Relaxed point defects in InAl3P4 (P-43m)

Each is one defect in a periodic cell, named by the atoms that it adds and removes. Nearby atoms may have rearranged, and its site needn't be the most stable one. Unless it was free, the lattice is the bulk crystal's, which may come from another functional.

Be in place of one Al atom (Al17BeIn6P24, charge +1), loosely relaxed in r2SCAN:
48
Lattice="-5.5804 -5.5804 5.5804 -5.5804 5.5804 5.5804 -5.5804 0 -11.1607" pbc="T T T"
P -7.063 -1.442 -9.622
Al -8.417 0.037 -8.309
P -7.079 1.522 -7.056
In -5.546 0.089 -5.675
Al -8.421 2.76 -5.56
Al -8.364 -2.69 -5.509
P -6.895 -1.415 -4.195
P -12.672 -1.482 -4.057
P -9.745 1.422 -4.107
P -9.661 -3.645 -3.642
Al -8.344 -0.079 -2.904
Be -11.557 -2.764 -2.767
Al -2.783 0.014 -2.812
Al -11.143 2.795 -2.757
Al -5.589 2.768 -2.8
P -9.636 -1.943 -1.95
P -4.084 -1.454 -1.472
P -7.06 1.392 -1.5
P -9.669 4.143 -1.471
P -15.307 -1.403 -1.385
P -12.659 1.474 -1.435
Al -8.321 -2.875 -0.085
In -11.285 0.022 0.043
In -5.571 -0.006 -0.02
In -0.159 -0.023 -0.011
Al -8.329 2.786 -0.043
P -9.685 -4.099 1.424
P -7.053 -1.468 1.394
P -9.648 1.396 1.38
P -12.67 -1.466 1.468
P -4.16 1.459 1.475
P -7.03 4.122 1.455
Al -11.092 2.782 2.747
Al -5.591 -2.773 2.772
Al -8.355 -0.039 2.779
Al -5.61 2.795 2.826
Al -13.917 0.081 2.87
P -7.059 -4.067 4.139
P -9.707 -1.483 4.108
P -12.465 1.422 4.136
P -7.053 1.431 4.142
P -4.157 -1.455 4.152
Al -8.408 -2.766 5.624
In -11.089 -0.041 5.614
In -5.646 -0.05 5.634
Al -8.366 2.789 5.587
P -9.702 1.471 7.057
Al -8.396 0.008 8.378

Be in place of one Al atom (Al35BeIn12P48, charge -1), relaxed in r2SCAN:
96
Lattice="5.5804 11.1607 5.5804 5.5804 5.5804 -11.1607 -5.5804 11.1607 -5.5804" pbc="T T T"
In 0.03 16.789 -16.695
P 1.388 18.276 -15.198
Al 0.001 13.958 -13.95
Al 2.751 16.768 -13.974
Al 2.795 11.153 -13.943
P 4.128 12.61 -12.61
P 1.451 15.291 -12.613
P 4.114 18.197 -12.623
P 4.1 23.765 -12.627
In 0.007 11.168 -11.16
Al 2.783 13.948 -11.165
Al -2.785 13.953 -11.158
In 5.573 16.748 -11.166
In -0.032 16.786 -11.206
Al 2.753 19.55 -11.198
In 5.572 22.331 -11.159
Al 2.829 8.389 -11.119
In 5.547 11.119 -11.118
P 1.475 12.601 -9.691
P -1.442 15.29 -9.715
P 4.127 15.28 -9.709
P 1.457 18.194 -9.712
P 7.041 18.192 -9.698
P 4.119 20.859 -9.717
P 7.04 23.773 -9.697
P 4.202 9.619 -9.623
Al 0.008 8.366 -8.37
Be 5.582 8.365 -8.37
Al 2.829 11.109 -8.387
Al 8.331 11.111 -8.352
Al -2.791 11.151 -8.361
Al 0.002 13.943 -8.372
Al 5.582 13.94 -8.371
Al 2.783 16.734 -8.38
Al 8.377 16.735 -8.36
Al 0.002 19.528 -8.382
Al 5.582 19.533 -8.369
Al 2.791 22.315 -8.377
Al 2.831 5.609 -8.345
P 4.193 7.119 -7.123
P 6.962 9.619 -7.116
P 1.453 9.702 -7.031
P -1.473 12.626 -7.03
P 4.121 12.61 -7.042
P 1.454 15.282 -7.032
P 7.035 15.28 -7.032
P 4.117 18.194 -7.044
P 9.701 18.197 -7.031
P 1.454 20.864 -7.034
P 7.045 20.859 -7.023
P 4.121 23.776 -7.043
In 0.01 5.585 -5.582
Al 2.829 8.347 -5.62
Al -2.793 8.373 -5.576
In 5.613 11.121 -5.627
In -0.005 11.161 -5.584
Al 2.794 13.94 -5.584
Al 8.378 13.95 -5.572
In -0.007 16.744 -5.579
In 5.588 16.75 -5.578
Al 2.792 19.529 -5.579
Al -2.83 13.927 -5.539
P 1.475 7.041 -4.132
P -1.462 9.709 -4.12
P 4.131 9.704 -4.138
P 1.457 12.615 -4.12
P 7.036 12.605 -4.134
P -1.454 15.282 -4.128
P 4.127 15.283 -4.13
P 9.71 15.292 -4.127
P 1.458 18.2 -4.117
P 7.046 18.194 -4.118
P 4.128 20.864 -4.125
Al 0.002 2.786 -2.778
Al 2.787 5.566 -2.79
Al 0.002 8.363 -2.793
Al 2.796 11.149 -2.8
Al -0.006 13.947 -2.789
Al 5.592 13.948 -2.798
Al 2.791 16.734 -2.789
Al -0.009 19.527 -2.779
P 4.12 7.039 -1.466
P 1.456 9.703 -1.454
P 4.12 12.622 -1.465
P 1.453 15.285 -1.45
P 7.046 15.289 -1.459
P 4.118 18.199 -1.459
P 1.453 4.122 -1.446
P 1.442 20.869 -1.443
Al 2.784 8.359 0.002
In 5.58 11.168 0
Al 2.791 13.949 0.004
P 1.457 7.026 1.458
P 4.125 9.701 1.451
P 7.043 12.616 1.461
P 4.133 15.284 1.453

Be in place of one Al atom (Al35BeIn12P48, atomic moments summing to 0.5 μB), relaxed in r2SCAN:
96
Lattice="5.5804 11.1607 5.5804 5.5804 5.5804 -11.1607 -5.5804 11.1607 -5.5804" pbc="T T T"
In 0.024 16.784 -16.695
P 1.38 18.264 -15.198
Al 0 13.95 -13.952
Al 2.751 16.766 -13.969
P 1.452 15.277 -12.613
P 4.117 18.187 -12.621
P 4.104 23.758 -12.621
In 0.005 11.16 -11.162
Al -2.785 13.947 -11.162
Al 2.787 13.944 -11.162
In -0.028 16.78 -11.206
Al 2.757 19.542 -11.195
In 5.572 22.321 -11.158
Al 2.825 8.386 -11.124
In 5.547 11.122 -11.12
P 1.469 12.597 -9.696
P 7.032 12.599 -9.702
P -1.446 15.28 -9.712
P 4.128 15.276 -9.708
P 1.456 18.182 -9.714
P 4.117 20.848 -9.716
P 7.038 23.764 -9.7
P 4.199 9.607 -9.622
Al 2.831 5.608 -8.352
Be 5.583 8.365 -8.371
Al 2.828 11.119 -8.39
Al 0.002 13.94 -8.368
Al 5.583 13.943 -8.371
Al 2.784 16.733 -8.377
Al 0.008 19.522 -8.381
Al 5.582 19.527 -8.37
Al 2.792 22.31 -8.377
Al 8.331 11.117 -8.349
P 4.201 7.106 -7.125
P 6.965 9.604 -7.117
P 1.457 9.691 -7.038
P -1.474 12.618 -7.023
P 4.128 12.603 -7.041
P 1.455 15.275 -7.029
P 7.037 15.277 -7.033
P 4.118 18.191 -7.043
P 9.702 18.189 -7.029
P 1.454 20.855 -7.034
P 7.045 20.852 -7.026
P 4.122 23.768 -7.042
In 0.008 5.578 -5.586
Al 2.834 8.349 -5.624
In 5.616 11.123 -5.627
In -0.003 11.158 -5.583
Al 2.796 13.937 -5.583
Al 8.375 13.946 -5.575
In -0.007 16.742 -5.575
In 5.585 16.747 -5.581
Al 2.79 19.524 -5.578
Al -2.833 13.93 -5.537
P 1.473 7.034 -4.141
P -1.462 9.702 -4.12
P 4.136 9.691 -4.138
P 1.458 12.61 -4.124
P 7.036 12.596 -4.136
P -1.457 15.272 -4.121
P 4.127 15.277 -4.131
P 9.708 15.281 -4.128
P 1.455 18.193 -4.117
P 7.045 18.188 -4.123
P 4.123 20.86 -4.124
Al -2.785 5.57 -2.784
Al 2.787 5.571 -2.791
Al 0.005 8.363 -2.793
Al 2.8 11.152 -2.802
Al -0.005 13.942 -2.784
Al 5.591 13.945 -2.802
Al 2.792 16.733 -2.788
Al -0.012 19.522 -2.779
Al 5.585 19.523 -2.794
Al 2.786 22.312 -2.779
P 4.123 7.032 -1.462
P 1.462 9.697 -1.457
P 4.126 12.616 -1.464
P 1.456 15.277 -1.452
P 7.049 15.281 -1.464
P 4.12 18.195 -1.457
P 1.449 4.114 -1.447
P -1.45 7.023 -1.45
P 1.44 20.861 -1.442
Al 2.785 8.356 0.002
In -0.002 11.164 -0.004
In 5.58 11.161 -0.002
Al 2.792 13.943 0.002
Al 2.784 19.528 0.006
P 4.123 9.693 1.453
P 1.461 12.607 1.461
P 7.04 12.61 1.458
P 4.132 15.276 1.451
Al 2.797 11.154 2.798
Al 5.58 13.941 2.798

Pd in place of one In atom (Al18In5P24Pd, charge -1, atomic moments summing to 1.2 μB), relaxed in r2SCAN:
48
Lattice="-5.5804 -5.5804 5.5804 -5.5804 5.5804 5.5804 -5.5804 0 -11.1607" pbc="T T T"
P -7.041 1.462 -7.037
Al -8.405 -2.836 -5.592
In -5.583 -0.001 -5.586
Al -8.378 2.844 -5.617
P -9.794 -4.237 -4.253
P -7.059 -1.467 -4.143
P -9.704 1.492 -4.145
Al -11.155 -2.851 -2.856
Al -5.59 -2.785 -2.799
Al -13.929 -0.003 -2.805
Al -8.379 0.014 -2.811
Al -11.182 2.865 -2.847
Al -2.759 0.013 -2.738
P -7.049 -4.13 -1.476
P -9.699 -1.483 -1.495
P -4.139 -1.453 -1.455
P -12.599 1.484 -1.494
P -9.697 4.137 -1.469
P -15.269 -1.339 -1.433
P -7.033 1.45 -1.448
Al -8.369 -2.791 -0.001
In -11.158 -0.001 -0.046
In -5.576 -0.003 0.035
Al -8.369 2.803 -0.002
P -12.597 -1.448 1.446
P -1.463 -1.33 1.424
P -9.706 1.451 1.445
P -9.692 -4.131 1.471
P -7.037 -1.479 1.488
P -4.141 1.482 1.488
P -7.04 4.142 1.462
Al -13.98 0.011 2.733
Al -11.152 -2.784 2.792
Al -8.36 0.014 2.806
Al -2.808 -0.002 2.799
Al -5.557 2.864 2.839
Al -5.586 -2.852 2.85
P -9.679 -1.47 4.135
P -4.135 -1.46 4.132
P -7.036 1.493 4.139
P -6.95 -4.235 4.251
Al -8.335 -2.835 5.587
In -11.153 0.001 5.576
In -5.579 0.008 5.575
Al -8.358 2.846 5.613
Pd -5.576 5.455 5.572
P -7.022 -1.458 7.021
P -9.697 1.462 7.033

Pd in place of one In atom (Al18In5P24Pd, charge +1), relaxed in r2SCAN:
48
Lattice="-5.5804 -5.5804 5.5804 -5.5804 5.5804 5.5804 -5.5804 0 -11.1607" pbc="T T T"
P -7.05 1.452 -7.041
Al -8.368 -2.825 -5.662
In -5.584 -0.02 -5.58
Al -8.329 2.83 -5.578
P -9.773 -4.299 -4.332
P -7.082 -1.488 -4.163
P -9.699 1.492 -4.166
Al -11.19 -2.881 -2.88
Al -11.131 2.893 -2.881
Al -13.884 0.036 -2.845
Al -8.388 -0.004 -2.822
Al -5.568 2.767 -2.773
Al -2.824 -0.056 -2.744
P -7.071 -4.148 -1.499
P -9.702 -1.531 -1.535
P -4.212 -1.466 -1.454
P -7.052 1.432 -1.451
P -12.566 1.509 -1.549
P -9.692 4.141 -1.475
P -15.22 -1.283 -1.402
In -11.132 -0.007 -0.087
Al -8.382 -2.823 -0.009
Al -8.378 2.782 -0.006
In -5.625 -0.009 0.062
P -12.547 -1.459 1.433
P -1.537 -1.273 1.386
P -9.708 1.432 1.436
P -9.694 -4.149 1.482
P -7.058 -1.528 1.515
P -4.201 1.506 1.53
P -7.062 4.15 1.457
Al -13.938 -0.058 2.726
Al -8.374 -0.003 2.805
Al -2.875 0.04 2.828
Al -11.198 2.766 2.754
Al -5.58 -2.881 2.865
Al -5.631 2.891 2.861
P -9.679 -1.489 4.142
P -4.156 -1.47 4.126
P -7.061 1.491 4.151
P -7.004 -4.293 4.32
Al -8.398 -2.822 5.645
In -11.17 -0.014 5.557
In -5.588 0.018 5.57
Al -8.428 2.832 5.563
Pd -5.589 5.415 5.565
P -7.024 -1.466 7.014
P -9.712 1.454 7.031

Pd in place of one In atom (Al18In5P24Pd, charge +3), relaxed in r2SCAN:
48
Lattice="-5.5804 -5.5804 5.5804 -5.5804 5.5804 5.5804 -5.5804 0 -11.1607" pbc="T T T"
Al -8.375 0.077 -8.355
P -7.057 1.488 -6.998
Al -8.35 -2.773 -5.659
In -5.588 -0.009 -5.554
Al -8.373 2.815 -5.5
P -9.792 -4.222 -4.228
P -7.067 -1.489 -4.132
P -12.628 -1.429 -4.104
P -9.692 1.444 -4.119
Al -11.226 -2.784 -2.781
Al -2.808 -0.062 -2.798
Al -8.358 -0.022 -2.785
Al -11.076 2.82 -2.81
Al -5.571 2.764 -2.773
P -7.052 -4.135 -1.491
P -9.685 -1.506 -1.488
P -4.165 -1.45 -1.462
P -12.589 1.497 -1.502
P -15.376 -1.328 -1.35
P -7.038 1.441 -1.449
P -9.7 4.142 -1.44
Al -8.366 -2.828 -0.004
In -11.134 -0.007 -0.048
In -5.599 -0.005 0.035
Al -8.368 2.777 -0.005
P -1.381 -1.34 1.356
P -9.694 1.443 1.445
P -7.039 4.147 1.431
P -9.686 -4.133 1.48
P -7.045 -1.503 1.477
P -12.569 -1.444 1.453
P -4.151 1.498 1.502
Al -5.517 -2.785 2.773
Al -13.929 -0.066 2.79
Al -8.375 -0.026 2.776
Al -11.17 2.764 2.763
Al -5.667 2.824 2.802
P -9.667 -1.497 4.12
P -4.108 -1.438 4.098
P -7.048 1.444 4.114
P -6.949 -4.223 4.225
In -11.142 -0.015 5.54
Al -8.368 2.811 5.497
Pd -5.586 -5.557 5.587
In -5.577 0.02 5.574
Al -8.382 -2.775 5.656
P -9.689 1.483 6.997
Al -8.362 0.079 8.349

Pd in place of one In atom (Al18In5P24Pd, charge -3), relaxed in r2SCAN:
48
Lattice="-5.5804 -5.5804 5.5804 -5.5804 5.5804 5.5804 -5.5804 0 -11.1607" pbc="T T T"
Al -8.309 -0.063 -8.431
P -7.043 1.455 -7.053
P -9.693 -1.462 -7.046
Al -8.428 2.832 -5.656
In -5.586 0.007 -5.605
Al -8.436 -2.848 -5.539
P -9.794 -4.201 -4.207
P -12.519 4.21 -4.213
P -7.04 -1.45 -4.13
P -9.711 1.469 -4.131
Al -11.127 -2.846 -2.855
Al -5.58 -2.769 -2.778
Al -8.38 0.014 -2.801
Al -11.233 2.828 -2.841
Al -2.724 0.061 -2.734
P -7.04 -4.124 -1.454
P -9.712 -1.452 -1.463
P -4.095 -1.457 -1.455
P -12.637 1.451 -1.457
P -7.03 1.462 -1.453
P -9.706 4.121 -1.478
Al -8.369 -2.77 0
In -11.187 0 -0.013
In -5.55 0.001 0.002
Al -8.37 2.816 -0.001
P -12.64 -1.454 1.448
P -9.703 -4.124 1.451
P -7.024 -1.446 1.457
P -9.712 1.461 1.451
P -4.102 1.45 1.452
P -7.031 4.124 1.471
Al -14.015 0.06 2.727
Al -11.162 -2.769 2.774
Al -5.611 -2.845 2.849
Al -8.36 0.013 2.797
Al -5.507 2.826 2.834
P -9.698 -1.453 4.124
P -7.029 1.469 4.127
P -6.945 -4.199 4.199
P -4.214 4.205 4.202
Al -8.301 -2.848 5.534
In -11.151 0.008 5.596
In -5.577 -0.024 5.575
Al -8.309 2.832 5.651
P -7.042 -1.459 7.037
P -9.696 1.455 7.048
Al -8.427 -0.062 8.424
Pd -11.158 0.003 11.152

Pd in place of one In atom (Al18In5P24Pd, charge -2, atomic moments summing to 0.6 μB), relaxed in r2SCAN:
48
Lattice="-5.5804 -5.5804 5.5804 -5.5804 5.5804 5.5804 -5.5804 0 -11.1607" pbc="T T T"
P -7.073 1.473 -7.037
Al -8.428 -2.879 -5.552
In -5.617 0 -5.604
Al -8.416 2.877 -5.628
P -9.756 -4.266 -4.168
P -7.064 -1.469 -4.136
P -9.718 1.497 -4.142
Al -11.132 -2.874 -2.846
Al -5.589 -2.781 -2.787
Al -13.943 -0.036 -2.795
Al -8.391 0.017 -2.815
Al -2.779 0.033 -2.789
Al -11.203 2.873 -2.838
P -9.706 -1.468 -1.481
P -4.126 -1.445 -1.469
P -12.609 1.468 -1.485
P -7.037 1.451 -1.459
P -9.699 4.132 -1.455
P -7.017 -4.126 -1.435
Al -8.37 -2.781 0
In -11.166 0.002 -0.028
In -5.569 0 0.018
Al -8.37 2.798 -0.002
P -9.725 -4.128 1.433
P -1.408 -1.306 1.407
P -7.038 4.133 1.448
P -7.029 -1.466 1.476
P -12.612 -1.44 1.461
P -9.703 1.451 1.457
P -4.13 1.467 1.478
Al -5.605 -2.878 2.841
Al -11.154 -2.781 2.781
Al -13.96 0.034 2.783
Al -8.349 0.015 2.81
Al -2.794 -0.036 2.787
Al -5.534 2.872 2.83
P -9.674 -1.473 4.13
P -4.137 -1.492 4.136
P -7.022 1.497 4.136
P -6.985 -4.269 4.167
Al -8.309 -2.878 5.548
In -11.122 0 5.594
In -5.577 -0.008 5.574
Al -8.322 2.877 5.621
Pd -5.577 5.571 5.576
P -7.017 -1.488 7.017
P -9.665 1.472 7.029
P -9.748 -1.312 9.741

Pd in place of one In atom (Al18In5P24Pd, atomic moments summing to 1.8 μB), relaxed in r2SCAN:
48
Lattice="-5.5804 -5.5804 5.5804 -5.5804 5.5804 5.5804 -5.5804 0 -11.1607" pbc="T T T"
Al -8.347 0.016 -8.386
P -7.048 1.476 -7.026
Al -8.39 -2.808 -5.6
In -5.587 0 -5.578
Al -8.396 2.82 -5.571
P -9.777 -4.191 -4.202
P -7.051 -1.471 -4.132
P -9.702 1.453 -4.125
Al -11.175 -2.81 -2.816
Al -8.368 -0.005 -2.793
Al -2.767 -0.004 -2.767
Al -11.149 2.82 -2.821
Al -5.577 2.786 -2.789
P -7.045 -4.132 -1.473
P -9.7 -1.478 -1.476
P -4.13 -1.454 -1.459
P -7.034 1.449 -1.45
P -12.612 1.477 -1.482
P -9.703 4.132 -1.459
Al -8.369 -2.801 -0.003
In -11.16 -0.002 -0.03
In -5.574 0 0.02
Al -8.369 2.794 -0.003
P -1.389 -1.376 1.385
P -9.705 1.448 1.445
P -7.033 4.136 1.449
P -9.694 -4.132 1.467
P -12.606 -1.45 1.451
P -7.035 -1.475 1.467
P -4.127 1.478 1.479
Al -5.566 -2.811 2.809
Al -13.971 -0.004 2.76
Al -8.369 -0.006 2.786
Al -11.163 2.786 2.782
Al -5.593 2.822 2.815
P -9.684 -1.475 4.124
P -4.111 -1.45 4.108
P -7.037 1.453 4.12
P -6.963 -4.191 4.197
Pd -5.58 -5.576 5.58
Al -8.346 -2.808 5.596
In -11.147 -0.001 5.565
In -5.578 0 5.575
Al -8.343 2.819 5.567
P -7.047 -1.445 7.047
P -9.693 1.474 7.021
Al -8.392 0.018 8.381
P -9.773 -1.374 9.773

Pd in place of one In atom (Al18In5P24Pd, charge +2, atomic moments summing to 0.6 μB), relaxed in r2SCAN:
48
Lattice="-5.5804 -5.5804 5.5804 -5.5804 5.5804 5.5804 -5.5804 0 -11.1607" pbc="T T T"
P -7.057 1.463 -7.023
Al -8.366 -2.804 -5.664
In -5.59 -0.021 -5.569
Al -8.356 2.813 -5.541
P -9.792 -4.257 -4.275
P -7.08 -1.496 -4.152
P -9.7 1.46 -4.145
Al -11.213 -2.831 -2.826
Al -2.82 -0.065 -2.775
Al -8.375 -0.018 -2.807
Al -11.107 2.843 -2.846
Al -5.576 2.761 -2.776
P -7.07 -4.146 -1.499
P -9.696 -1.519 -1.511
P -4.192 -1.464 -1.461
P -7.05 1.432 -1.453
P -12.586 1.493 -1.526
P -9.703 4.135 -1.462
P -15.3 -1.319 -1.387
In -11.139 -0.012 -0.068
Al -8.38 -2.83 -0.008
In -5.618 -0.012 0.044
Al -8.38 2.773 -0.009
P -12.566 -1.459 1.44
P -1.463 -1.316 1.375
P -9.708 1.432 1.437
P -7.056 4.141 1.441
P -9.695 -4.146 1.479
P -7.06 -1.516 1.492
P -4.181 1.493 1.511
Al -5.553 -2.833 2.808
Al -13.941 -0.069 2.755
Al -8.384 -0.02 2.79
Al -2.839 0.053 2.814
Al -11.189 2.76 2.756
Al -5.657 2.845 2.826
P -9.682 -1.497 4.132
P -4.14 -1.46 4.109
P -7.061 1.46 4.13
P -6.982 -4.253 4.265
In -11.166 -0.019 5.546
Al -8.401 2.815 5.525
Al -8.397 -2.802 5.649
In -5.589 0.014 5.57
Pd -5.592 5.52 5.57
P -7.041 -1.453 7.033
P -9.705 1.464 7.009
Al -8.341 0.053 8.329

Si in place of one P atom (Al18In6P23Si, charge +3), relaxed in r2SCAN:
48
Lattice="-5.5804 -5.5804 5.5804 -5.5804 5.5804 5.5804 -5.5804 0 -11.1607" pbc="T T T"
P -7.087 -1.473 -9.647
P -9.721 -1.507 -6.99
P -7.185 1.387 -6.947
In -5.451 0.133 -5.653
Al -8.231 -2.631 -5.51
Al -8.485 2.754 -5.546
P -6.85 -1.283 -4.191
P -9.771 1.441 -4.105
Si -9.151 -3.436 -3.263
Al -8.272 0.082 -2.886
Al -2.793 -0.003 -2.804
Al -11.214 2.74 -2.781
Al -5.537 2.75 -2.819
Al -11.493 -2.819 -2.663
P -7.266 -4.02 -1.782
P -9.587 -1.54 -1.667
P -4.114 -1.482 -1.499
P -6.996 1.466 -1.474
P -12.693 1.46 -1.441
P -9.761 4.018 -1.406
In -11.201 -0.016 -0.1
Al -8.339 -2.748 0.002
In -5.542 -0.002 -0.043
Al -8.351 2.72 0
P -9.619 -4.078 1.431
P -12.567 -1.552 1.353
P -6.989 -1.442 1.417
P -9.689 1.354 1.38
P -7.074 4.121 1.434
P -4.141 1.452 1.46
Al -11.088 2.825 2.637
Al -5.587 -2.781 2.787
Al -8.336 -0.016 2.76
Al -2.878 -0.032 2.81
Al -5.606 2.776 2.778
Al -13.746 -0.445 2.995
P -7.072 -4.07 4.122
P -9.703 -1.453 4.066
P -7.042 1.442 4.115
In -5.823 5.404 5.419
Al -8.375 2.78 5.544
Al -8.428 -2.779 5.598
In -11.106 -0.105 5.613
In -5.593 -0.015 5.567
P -7.09 -1.435 7.027
P -9.753 1.484 6.993
Al -8.432 0.029 8.354
P -9.711 -1.444 9.707

Si in place of one P atom (Al18In6P23Si, charge +2, atomic moments summing to 0.4 μB), loosely relaxed in r2SCAN:
48
Lattice="-5.5804 -5.5804 5.5804 -5.5804 5.5804 5.5804 -5.5804 0 -11.1607" pbc="T T T"
P -7.062 -1.471 -9.656
P -9.707 -1.471 -7.026
P -7.076 1.432 -7.012
Al -8.237 -2.701 -5.613
In -5.506 0.082 -5.604
Al -8.395 2.75 -5.575
P -6.96 -1.341 -4.162
P -9.723 1.449 -4.136
Si -9.276 -3.885 -3.693
Al -5.561 -2.741 -2.875
Al -8.344 0.041 -2.82
Al -2.781 -0.007 -2.785
Al -11.175 2.737 -2.8
Al -5.541 2.743 -2.786
Al -11.294 -2.734 -2.68
P -7.25 -4.043 -1.702
P -4.127 -1.46 -1.468
P -9.691 -1.416 -1.483
P -12.645 1.441 -1.499
P -15.252 -1.441 -1.45
P -7.022 1.457 -1.45
P -9.765 4.004 -1.375
Al -8.39 -2.742 -0.005
In -11.201 0.032 -0.02
In -5.562 0.008 -0.004
Al -8.358 2.728 0.038
P -12.554 -1.548 1.397
P -7.02 -1.449 1.434
P -7.052 4.139 1.438
P -9.64 -4.105 1.453
P -9.713 1.414 1.459
P -4.124 1.465 1.465
Al -5.577 -2.773 2.777
Al -8.359 -0.012 2.782
Al -2.823 0.001 2.805
Al -5.589 2.803 2.78
Al -13.896 -0.39 2.883
P -7.036 -4.076 4.143
P -9.708 -1.454 4.098
P -7.037 1.462 4.108
In -11.208 -0.02 5.51
In -5.724 5.444 5.483
Al -8.401 -2.764 5.605
In -5.583 0.003 5.557
Al -8.377 2.786 5.553
P -7.043 -1.436 7.024
P -9.765 1.467 6.979
Al -8.409 0.018 8.322

Si in place of one P atom (Al36In12P47Si, charge -1), relaxed in r2SCAN:
96
Lattice="5.5804 11.1607 5.5804 5.5804 5.5804 -11.1607 -5.5804 11.1607 -5.5804" pbc="T T T"
Si 1.479 18.221 -15.261
Al -0.003 13.962 -13.953
Al 2.793 16.717 -13.945
P 1.46 15.261 -12.596
P 4.131 18.196 -12.608
P 4.116 23.787 -12.623
Al 2.802 8.369 -11.161
In 5.585 11.145 -11.154
In 0.008 11.178 -11.159
Al 2.794 13.942 -11.154
In 0.004 16.759 -11.188
Al 2.793 19.539 -11.169
P 4.101 9.724 -9.695
P 1.466 12.625 -9.698
P -1.443 15.297 -9.717
P 4.131 15.289 -9.707
P 1.463 18.205 -9.705
P 4.129 20.872 -9.704
Al 2.798 5.573 -8.37
Al 0.004 8.375 -8.37
Al 5.565 8.38 -8.361
Al -2.791 11.153 -8.362
Al 2.777 11.163 -8.367
Al 0.006 13.955 -8.384
Al 5.58 13.951 -8.371
Al 2.792 16.74 -8.373
Al 5.587 19.537 -8.37
Al 2.791 22.323 -8.367
P -1.447 12.633 -7.068
P 4.09 7.054 -7.025
P 1.445 9.714 -7.024
P 7.024 9.729 -7.011
P 4.116 12.625 -7.037
P 1.457 15.289 -7.039
P 7.035 15.282 -7.033
P 4.124 18.205 -7.042
P 1.454 20.87 -7.032
P 7.036 20.87 -7.03
P 4.12 23.784 -7.037
Al 2.791 2.794 -5.574
In 0.002 5.597 -5.572
Al -2.793 8.381 -5.582
Al 2.775 8.375 -5.571
In -0.028 11.178 -5.576
In 5.581 11.18 -5.566
Al -2.783 13.961 -5.594
Al 2.787 13.954 -5.577
Al 8.373 13.955 -5.568
In 0.014 16.76 -5.578
In 5.586 16.751 -5.581
Al 2.798 19.539 -5.579
In -5.544 11.204 -5.544
P 1.461 7.045 -4.113
P -1.437 9.683 -4.12
P 4.121 9.71 -4.122
P 1.453 12.625 -4.117
P 7.036 12.628 -4.108
P -1.432 15.309 -4.137
P 4.128 15.29 -4.126
P 9.7 15.282 -4.135
P 1.472 18.209 -4.123
P 7.042 18.2 -4.119
P 4.134 20.873 -4.131
Al -0.001 2.789 -2.777
Al -2.788 5.58 -2.788
Al 2.794 5.582 -2.803
Al 0.004 8.363 -2.786
Al 5.582 8.374 -2.792
Al 2.785 11.16 -2.788
Al -0.01 13.959 -2.785
Al 5.581 13.959 -2.782
Al -2.786 16.726 -2.785
Al 2.792 16.743 -2.788
Al 0.01 19.534 -2.786
P 1.464 4.146 -1.478
P -1.453 7.034 -1.453
P 4.122 7.044 -1.463
P 4.116 12.626 -1.457
P 4.123 18.204 -1.46
P 1.446 20.861 -1.461
P 1.453 9.708 -1.448
P 1.457 15.292 -1.45
P 7.03 15.291 -1.445
Al 2.789 8.371 0.003
In 0.006 11.184 0.007
In 5.578 11.171 0.006
Al 2.79 13.957 0.009
In -0.002 16.757 -0.001
P 1.463 7.034 1.464
P 4.127 9.703 1.456
P 1.469 12.62 1.469
P 7.04 12.619 1.462
P 4.131 15.29 1.456
P 1.46 18.201 1.461
Al 2.797 11.16 2.798
P 4.114 12.61 4.115

Si in place of one P atom (Al36In12P47Si, atomic moments summing to 0.5 μB), relaxed in r2SCAN:
96
Lattice="5.5804 11.1607 5.5804 5.5804 5.5804 -11.1607 -5.5804 11.1607 -5.5804" pbc="T T T"
P 1.455 15.242 -12.597
In -0.007 11.171 -11.167
Al 2.797 13.928 -11.158
In -0.002 16.744 -11.193
Al 2.779 19.515 -11.187
P 4.074 9.725 -9.724
P 1.459 12.617 -9.711
P -1.455 15.284 -9.732
P 4.129 15.278 -9.715
P 1.452 18.191 -9.719
P 4.113 20.857 -9.729
Al 5.47 8.351 -8.388
Al 2.762 11.159 -8.373
Al 5.578 13.942 -8.38
Al 0.01 13.959 -8.404
Al 2.784 16.73 -8.387
Al 5.567 19.526 -8.387
Al 2.782 22.305 -8.384
Al 5.583 25.097 -8.37
P 7.011 9.672 -7.074
P -1.433 12.619 -7.097
P 4.109 12.616 -7.053
P 4.109 18.195 -7.056
P 4.106 23.771 -7.054
P 4.062 7.028 -7.022
P 1.436 9.702 -7.039
P 1.452 15.285 -7.045
P 7.029 15.282 -7.04
P 1.445 20.859 -7.046
P 7.011 20.866 -7.049
Al -2.78 13.952 -5.671
Al 2.76 8.373 -5.576
In -0.028 11.165 -5.588
In 5.57 11.152 -5.605
Al 2.782 13.946 -5.588
Al 8.361 13.942 -5.589
In 5.567 16.745 -5.593
In 11.103 16.749 -5.608
In -0.003 16.75 -5.59
Al 2.784 19.527 -5.593
Al 8.34 19.537 -5.59
P -1.46 15.276 -4.155
P 1.454 7.032 -4.128
P -1.428 9.66 -4.13
P 4.12 9.701 -4.138
Si -4.062 12.645 -4.086
P 1.449 12.609 -4.135
P 7.028 12.605 -4.134
P 4.118 15.281 -4.139
P 9.698 15.282 -4.117
P 1.459 18.2 -4.124
P 7.023 18.193 -4.129
P 4.12 20.859 -4.143
Al 2.794 5.579 -2.821
Al 0.009 8.345 -2.788
Al 5.576 8.364 -2.806
Al -2.77 11.082 -2.777
Al 2.78 11.148 -2.802
Al -0.015 13.939 -2.806
Al 5.566 13.941 -2.802
Al 2.783 16.727 -2.798
Al 8.341 16.73 -2.788
Al -0.008 19.53 -2.791
Al 5.569 19.528 -2.797
Al 2.795 22.319 -2.808
P 1.452 4.145 -1.504
P -1.464 7.022 -1.467
P 4.116 7.037 -1.475
P 1.455 9.694 -1.458
P -1.455 12.601 -1.464
P 4.107 12.612 -1.473
P 1.441 15.277 -1.468
P 7.013 15.271 -1.461
P -1.473 18.19 -1.471
P 4.109 18.192 -1.471
P 1.461 20.879 -1.446
In -0.002 5.562 -0.01
Al 2.79 8.363 -0.005
In 0.004 11.161 -0.006
In 5.573 11.164 -0.015
Al 2.779 13.945 -0.013
Al 8.362 13.944 -0.01
In -0.009 16.738 -0.012
In 5.571 16.746 -0.005
Al 2.791 19.52 0.004
P 1.454 7.028 1.447
P 7.032 12.61 1.447
P 4.115 15.281 1.438
P 1.451 18.186 1.449
P 4.126 9.705 1.45
P 1.455 12.616 1.453
Al 2.78 5.556 2.769
Al 2.777 11.151 2.778
Al 5.579 13.955 2.769
Al 2.782 16.727 2.782
P 4.098 12.638 4.1
